Relaxed point defects in ScAlTe3 (Cmc21)

Each is one defect in a periodic cell, named by the atoms that it adds and removes. Nearby atoms may have rearranged, and its site needn't be the most stable one. Unless it was free, the lattice is the bulk crystal's, which may come from another functional.

One interstitial H atom (Al10HSc10Te30, charge -1), relaxed in r2SCAN+rVV10:
51
Lattice="8.2902 0 -6.8937 6.2177 10.9861 0 12.4353 0 6.8937" pbc="T T T"
Sc 8.329 3.667 -5.024
Sc 12.468 3.653 -5.044
Al 12.446 8.436 -4.501
Al 16.58 8.364 -4.484
Te 14.607 2.356 -3.659
Te 6.197 2.356 -3.597
Te 10.396 2.456 -3.461
Te 10.352 9.743 -3.508
Te 18.644 9.651 -3.456
Te 14.525 9.66 -3.431
Te 16.584 5.99 -3.335
Te 8.31 6.077 -3.289
Te 12.431 6.08 -3.325
Sc 18.646 7.284 -1.675
Sc 10.376 7.462 -1.69
Sc 6.226 7.309 -1.594
Sc 14.53 7.284 -1.631
Al 14.549 2.6 -1.094
Al 6.191 2.617 -1.033
Al 18.665 2.594 -0.817
Al 10.38 2.655 -0.828
Te 8.277 8.72 -0.156
Te 12.472 8.696 -0.161
Te 20.702 8.652 -0.174
Te 24.855 8.675 -0.177
Te 12.512 1.249 -0.112
Te 8.239 1.257 -0.107
Te 16.594 8.63 -0.149
Te 4.116 1.352 0.001
Te 16.546 1.316 0.081
Te 20.772 1.316 0.119
Te 10.368 5.175 0.056
Te 6.293 4.945 0.188
Te 14.436 4.926 0.155
Te 22.808 4.967 0.168
Te 18.642 4.997 0.252
H 10.354 2.771 1.09
Sc 8.583 3.513 1.694
Sc 12.147 3.504 1.693
Sc 16.5 3.657 1.844
Al 12.42 8.362 2.405
Al 16.571 8.373 2.421
Al 20.709 8.419 2.398
Te 14.397 2.366 3.291
Te 14.491 9.647 3.441
Te 18.632 9.654 3.464
Te 10.36 2.304 3.553
Te 12.427 5.988 3.556
Te 16.581 6.02 3.628
Sc 14.474 7.308 5.247
Al 14.475 2.614 5.849

One interstitial H atom (Al20HSc20Te60, charge +1), loosely relaxed in r2SCAN+rVV10:
101
Lattice="0 0 13.7874 -10.3628 -10.9861 0 10.3628 -10.9861 0" pbc="T T T"
Te -6.226 -9.692 0.012
Te 6.225 -9.692 0.011
Te -2.066 -9.648 0.033
Te 2.068 -9.648 0.032
Te -2.057 -17.02 0.144
Te 2.056 -17.019 0.143
Te -4.227 -6.003 0.096
Te 4.23 -6.002 0.097
Te 0.001 -6.015 0.173
Sc -2.228 -7.256 1.702
Sc 2.231 -7.255 1.702
Sc 0.001 -18.341 1.81
Sc -6.258 -7.345 1.814
Sc 6.258 -7.346 1.817
Al -4.153 -13.58 2.401
Al -0.002 -13.619 2.402
Al 4.153 -13.577 2.397
Al -2.073 -2.598 2.399
Al 2.074 -2.596 2.399
H 0.021 -10.005 3.205
Te -2.067 -19.675 3.305
Te 2.068 -19.674 3.303
Te -4.148 -8.664 3.286
Te 4.148 -8.667 3.289
Te -6.221 -12.31 3.444
Te -2.065 -12.323 3.436
Te 2.063 -12.323 3.432
Te 6.222 -12.311 3.443
Te 0.002 -8.336 3.392
Te 0 -1.329 3.437
Te 0 -15.969 3.602
Te -4.134 -15.943 3.588
Te 4.132 -15.941 3.585
Te -2.082 -4.974 3.582
Te 2.084 -4.972 3.582
Sc 0 -3.656 5.242
Sc -6.201 -14.641 5.261
Sc -2.063 -14.648 5.266
Sc 2.061 -14.648 5.264
Sc 6.202 -14.642 5.259
Al -2.065 -19.39 5.871
Al 2.069 -19.389 5.869
Al -4.161 -8.384 5.858
Al 4.162 -8.386 5.86
Al 0.003 -8.41 6.053
Te -4.138 -13.302 6.731
Te 0 -13.3 6.741
Te 4.137 -13.305 6.728
Te -2.071 -2.337 6.728
Te 2.07 -2.337 6.73
Te 0.003 -20.672 6.901
Te -6.215 -9.679 6.893
Te -2.102 -9.696 6.905
Te 2.104 -9.699 6.91
Te 6.218 -9.679 6.892
Te -2.073 -17.022 7.044
Te 2.074 -17.022 7.043
Te -4.14 -6.031 7.05
Te 0.001 -6.011 7.089
Te 4.143 -6.032 7.05
Sc 0.001 -18.331 8.708
Sc -6.221 -7.343 8.71
Sc -2.086 -7.336 8.734
Sc 2.088 -7.336 8.734
Sc 6.225 -7.344 8.711
Al -4.135 -13.571 9.297
Al 0 -13.58 9.307
Al 4.134 -13.571 9.294
Al -2.069 -2.598 9.297
Al 2.068 -2.598 9.299
Te -2.07 -19.658 10.193
Te 2.073 -19.657 10.191
Te -4.148 -8.68 10.201
Te 0.001 -8.669 10.204
Te 4.149 -8.679 10.202
Te -6.22 -12.286 10.305
Te -2.068 -12.296 10.336
Te 2.069 -12.293 10.334
Te 6.218 -12.285 10.302
Te 0 -1.314 10.329
Te -4.141 -15.936 10.474
Te -0.001 -15.947 10.484
Te 4.142 -15.936 10.473
Te -2.081 -4.957 10.5
Te 2.079 -4.957 10.502
Sc -6.204 -14.59 12.112
Sc -2.069 -14.633 12.144
Sc 2.068 -14.632 12.142
Sc 6.203 -14.588 12.111
Sc -0.001 -3.636 12.15
Al -2.072 -19.39 12.758
Al 2.073 -19.389 12.756
Al -4.172 -8.407 12.762
Al 0.001 -8.369 12.766
Al 4.172 -8.406 12.763
Te -4.137 -13.292 13.626
Te 0 -13.302 13.631
Te 4.137 -13.288 13.623
Te -2.08 -2.315 13.624
Te 2.079 -2.315 13.624
Te 0.001 -20.667 13.782
